Relaxed structures from a DFT study of a vacancy of Y in Y2O3 (Ia-3); on the Y site with 6 O at a mean 2.28 Å

They can include metastable forms, forms that only their symmetry keeps from distorting, and reference structures, such as a clean host or a free molecule. Many lattices were held, and may come from another functional. Learned potentials proposed many of the starting structures, and made any amorphous part.

A supercell with the defect (96 O and 63 Y atoms, charge +2, net moment 3 μB), relaxed in HSE06:
159
Lattice="0 -10.6089 -10.6089 -10.6089 10.6089 0 10.6089 0 -10.6089" pbc="T T T"
Y 5.303 -5.297 -21.202
O 6.769 -6.683 -20.168
O 9.556 -9.143 -19.842
O 1.339 -1.071 -19.693
Y 7.606 -5.305 -18.566
Y -2.3 0.013 -18.56
Y 5.297 -2.645 -18.246
Y -0.002 2.646 -18.223
O 9.221 -6.349 -17.397
O 3.925 -4.267 -17.408
O 1.379 1.051 -17.411
O 6.349 -6.803 -17.284
O 1.044 -3.824 -17.283
O -1.04 -1.487 -17.284
O 6.769 -3.925 -16.964
O 3.802 -1.381 -17.018
O -1.498 1.379 -16.939
Y 7.965 -7.61 -15.918
Y -0.007 -5.3 -15.903
Y 5.303 -5.312 -15.93
Y 2.655 -3.001 -15.918
Y -2.603 -2.338 -15.919
Y 0.015 -0.001 -15.906
Y 2.649 2.309 -15.917
O -1.473 -3.934 -14.86
O 9.125 -3.909 -14.867
O 1.505 -1.388 -14.868
O 3.841 -6.837 -14.81
O -3.903 1.379 -14.848
O -4.196 -1.528 -14.561
O 4.255 -3.863 -14.539
O 6.329 -1.492 -14.547
O 1.051 1.488 -14.535
O -1.044 3.821 -14.537
O 6.698 -6.336 -14.41
O 1.391 -4.278 -14.419
O -1.367 -1.046 -14.413
O 3.927 1.046 -14.434
O -6.413 0.433 -13.759
Y 0.018 -2.654 -13.598
Y 5.412 -7.861 -13.527
Y -2.285 -5.326 -13.256
Y 3.001 -5.321 -13.257
Y -2.987 0 -13.262
Y 2.316 0 -13.261
Y 7.577 0 -13.261
Y -2.285 5.326 -13.267
Y -0.009 -7.984 -12.963
Y -5.197 -2.747 -12.996
Y 5.295 -2.654 -12.921
Y 0.018 2.654 -12.925
O -6.413 -0.436 -12.764
O 1.398 -6.403 -12.095
O -3.912 -4.273 -12.112
O 6.683 -4.259 -12.104
O 3.926 -1.047 -12.089
O -1.367 1.046 -12.11
O 1.392 4.278 -12.103
O 4.306 -6.764 -11.96
O -1.044 -3.821 -11.987
O 1.051 -1.488 -11.987
O -4.196 1.528 -11.962
O 6.329 1.492 -11.976
O 4.255 3.863 -11.983
O -1.056 6.794 -11.995
O -1.484 -6.7 -11.656
O 3.806 -3.932 -11.658
O -3.901 -1.378 -11.675
O 1.505 1.387 -11.655
O -1.473 3.934 -11.662
O 6.783 -1.384 -11.649
O 1.368 -9.154 -11.39
Y 2.729 -7.519 -10.555
Y -0.004 -5.315 -10.613
Y 5.329 -5.27 -10.598
Y -2.643 -2.999 -10.604
Y -8.083 -2.362 -10.555
Y 2.649 -2.31 -10.606
Y 0.015 0.001 -10.617
Y 5.295 -0.005 -10.591
Y -2.603 2.338 -10.604
Y 7.952 2.303 -10.608
Y 2.655 3.001 -10.604
Y -0.007 5.3 -10.62
Y -2.663 7.601 -10.614
Y -0.095 10.483 -10.627
Y -5.223 0.097 -10.544
O 1.479 -3.93 -9.568
O -1.498 -1.379 -9.584
O -6.768 1.413 -9.59
O -3.8 3.933 -9.559
O 3.802 1.382 -9.505
O 1.491 6.672 -9.547
O -1.538 9.2 -9.528
O -6.372 -1.454 -9.365
O 1.06 -6.794 -9.224
O -4.26 -3.806 -9.24
O 4.253 -1.495 -9.209
O -1.04 1.487 -9.24
O 1.044 3.824 -9.239
O -4.245 6.798 -9.229
O -1.389 -4.26 -9.125
O 1.378 -1.051 -9.112
O -3.916 1.058 -9.117
O 6.673 1.051 -9.092
O -6.665 4.286 -9.098
O 3.926 4.267 -9.114
O -1.374 6.338 -9.125
Y -0.002 -2.646 -8.299
Y 5.296 2.645 -8.276
Y -5.288 2.678 -8.284
Y -0.03 7.939 -8.263
Y 2.285 -5.305 -7.957
Y -7.632 0.017 -7.982
Y -2.3 -0.013 -7.963
Y -2.98 5.304 -7.957
Y 2.308 5.305 -7.957
Y 2.977 -0.018 -7.932
Y -0.03 2.67 -7.651
Y -5.288 7.931 -7.63
O -3.937 -1.051 -6.822
O 1.34 1.071 -6.83
O -1.373 4.271 -6.789
O -6.666 6.322 -6.816
O -3.917 9.55 -6.798
O 1.06 -3.816 -6.689
O -1.053 -1.466 -6.682
O -6.356 1.495 -6.704
O -4.245 3.811 -6.686
O 4.237 1.454 -6.55
O -1.538 1.409 -6.386
O 1.491 3.937 -6.367
O -3.8 6.676 -6.355
O 3.841 -1.413 -6.323
O -9.13 3.931 -6.346
Y 2.526 2.362 -5.36
Y -7.88 7.519 -5.359
Y -5.223 10.512 -5.37
Y -0.004 -5.294 -5.3
Y -2.657 -2.303 -5.306
Y -5.314 0.005 -5.323
Y -0.095 0.126 -5.287
Y -2.663 3.008 -5.299
Y -5.28 5.27 -5.316
O 1.368 -1.455 -4.525
O -3.825 1.383 -4.265
O -6.803 3.932 -4.256
O 0.99 1.609 -4.031
O -6.303 6.764 -3.953
O -1.056 3.815 -3.919
O -1.391 -1.031 -3.805
O -3.925 4.259 -3.81
O -9.211 6.403 -3.819
Y -0.009 -2.625 -2.951
Y -5.314 2.654 -2.993
Y -7.608 5.321 -2.657
O -1.391 1.032 -1.5
O -9.618 9.002 -1.275
O -6.769 6.838 -1.104

A supercell with the defect (96 O and 63 Y atoms, charge +2, net moment 1 μB), relaxed in HSE06:
159
Lattice="0 -10.6089 -10.6089 -10.6089 10.6089 0 10.6089 0 -10.6089" pbc="T T T"
Y 5.303 -5.297 -21.202
O 6.769 -6.684 -20.168
O 9.556 -9.144 -19.842
O 1.339 -1.072 -19.695
Y 7.606 -5.305 -18.566
Y -2.3 0.013 -18.56
Y 5.296 -2.645 -18.246
Y -0.002 2.646 -18.224
O 9.221 -6.35 -17.398
O 3.925 -4.267 -17.408
O 1.379 1.051 -17.411
O 6.349 -6.803 -17.284
O 1.044 -3.824 -17.283
O -1.04 -1.487 -17.284
O 6.769 -3.925 -16.963
O 3.801 -1.381 -17.018
O -1.498 1.379 -16.939
Y 7.965 -7.61 -15.919
Y -0.007 -5.3 -15.903
Y 5.303 -5.312 -15.93
Y 2.655 -3.001 -15.918
Y -2.603 -2.338 -15.919
Y 0.015 -0.001 -15.906
Y 2.65 2.309 -15.917
O -1.473 -3.934 -14.86
O 9.125 -3.91 -14.867
O 1.505 -1.388 -14.868
O 3.841 -6.837 -14.81
O -3.902 1.378 -14.848
O -4.195 -1.528 -14.561
O 4.255 -3.863 -14.539
O 6.329 -1.492 -14.547
O 1.051 1.488 -14.536
O -1.044 3.82 -14.537
O 6.698 -6.336 -14.41
O 1.392 -4.278 -14.42
O -1.367 -1.046 -14.413
O 3.927 1.046 -14.434
O -6.415 0.435 -13.759
Y 0.018 -2.653 -13.598
Y 5.412 -7.861 -13.527
Y -2.285 -5.325 -13.256
Y 3.001 -5.321 -13.257
Y -2.987 0 -13.261
Y 2.316 0 -13.261
Y 7.577 0 -13.261
Y -2.285 5.325 -13.267
Y -0.009 -7.983 -12.963
Y -5.197 -2.748 -12.996
Y 5.295 -2.654 -12.921
Y 0.018 2.653 -12.925
O -6.413 -0.435 -12.765
O 1.399 -6.401 -12.095
O -3.912 -4.273 -12.112
O 6.683 -4.259 -12.104
O 3.926 -1.046 -12.088
O -1.366 1.046 -12.11
O 1.392 4.278 -12.103
O 4.306 -6.764 -11.961
O -1.044 -3.82 -11.987
O 1.051 -1.488 -11.986
O -4.195 1.528 -11.962
O 6.329 1.492 -11.976
O 4.255 3.862 -11.983
O -1.057 6.793 -11.996
O -1.484 -6.699 -11.655
O 3.806 -3.932 -11.658
O -3.902 -1.379 -11.675
O 1.505 1.387 -11.655
O -1.473 3.933 -11.663
O 6.784 -1.384 -11.649
O 1.363 -9.15 -11.381
Y 2.729 -7.517 -10.555
Y -0.004 -5.314 -10.613
Y 5.329 -5.269 -10.598
Y -2.644 -2.999 -10.604
Y -8.083 -2.362 -10.555
Y 2.65 -2.309 -10.605
Y 0.015 0.001 -10.617
Y 5.295 -0.005 -10.591
Y -2.603 2.338 -10.604
Y 7.952 2.303 -10.608
Y 2.655 3.001 -10.604
Y -0.007 5.3 -10.62
Y -2.663 7.601 -10.614
Y -0.096 10.481 -10.628
Y -5.223 0.097 -10.544
O 1.479 -3.93 -9.567
O -1.498 -1.379 -9.583
O -6.768 1.413 -9.592
O -3.8 3.934 -9.559
O 3.802 1.381 -9.505
O 1.491 6.672 -9.547
O -1.539 9.199 -9.528
O -6.372 -1.454 -9.364
O 1.06 -6.792 -9.224
O -4.26 -3.806 -9.24
O 4.253 -1.495 -9.209
O -1.04 1.487 -9.239
O 1.044 3.824 -9.24
O -4.245 6.799 -9.229
O -1.389 -4.259 -9.125
O 1.378 -1.051 -9.111
O -3.916 1.059 -9.116
O 6.673 1.051 -9.091
O -6.665 4.287 -9.098
O 3.926 4.267 -9.114
O -1.373 6.337 -9.126
Y -0.002 -2.646 -8.298
Y 5.296 2.645 -8.276
Y -5.288 2.678 -8.285
Y -0.03 7.939 -8.263
Y 2.285 -5.304 -7.957
Y -7.632 0.017 -7.983
Y -2.3 -0.013 -7.962
Y -2.98 5.304 -7.957
Y 2.308 5.305 -7.957
Y 2.977 -0.017 -7.93
Y -0.03 2.67 -7.651
Y -5.288 7.931 -7.629
O -3.937 -1.051 -6.822
O 1.339 1.072 -6.829
O -1.373 4.272 -6.789
O -6.665 6.322 -6.816
O -3.917 9.55 -6.798
O 1.06 -3.817 -6.689
O -1.053 -1.465 -6.681
O -6.356 1.495 -6.705
O -4.245 3.81 -6.686
O 4.237 1.454 -6.55
O -1.539 1.41 -6.386
O 1.491 3.938 -6.367
O -3.8 6.676 -6.355
O 3.841 -1.413 -6.322
O -9.13 3.93 -6.347
Y 2.526 2.363 -5.36
Y -7.88 7.517 -5.359
Y -5.223 10.512 -5.37
Y -0.004 -5.295 -5.3
Y -2.656 -2.303 -5.305
Y -5.314 0.005 -5.323
Y -0.096 0.128 -5.286
Y -2.663 3.008 -5.299
Y -5.28 5.269 -5.316
O 1.363 -1.46 -4.533
O -3.825 1.383 -4.265
O -6.803 3.931 -4.256
O 0.99 1.611 -4.029
O -6.302 6.763 -3.953
O -1.056 3.816 -3.919
O -1.391 -1.032 -3.804
O -3.925 4.259 -3.809
O -9.211 6.401 -3.819
Y -0.009 -2.627 -2.951
Y -5.314 2.654 -2.993
Y -7.608 5.321 -2.657
O -1.391 1.032 -1.501
O -9.62 8.999 -1.276
O -6.768 6.837 -1.104
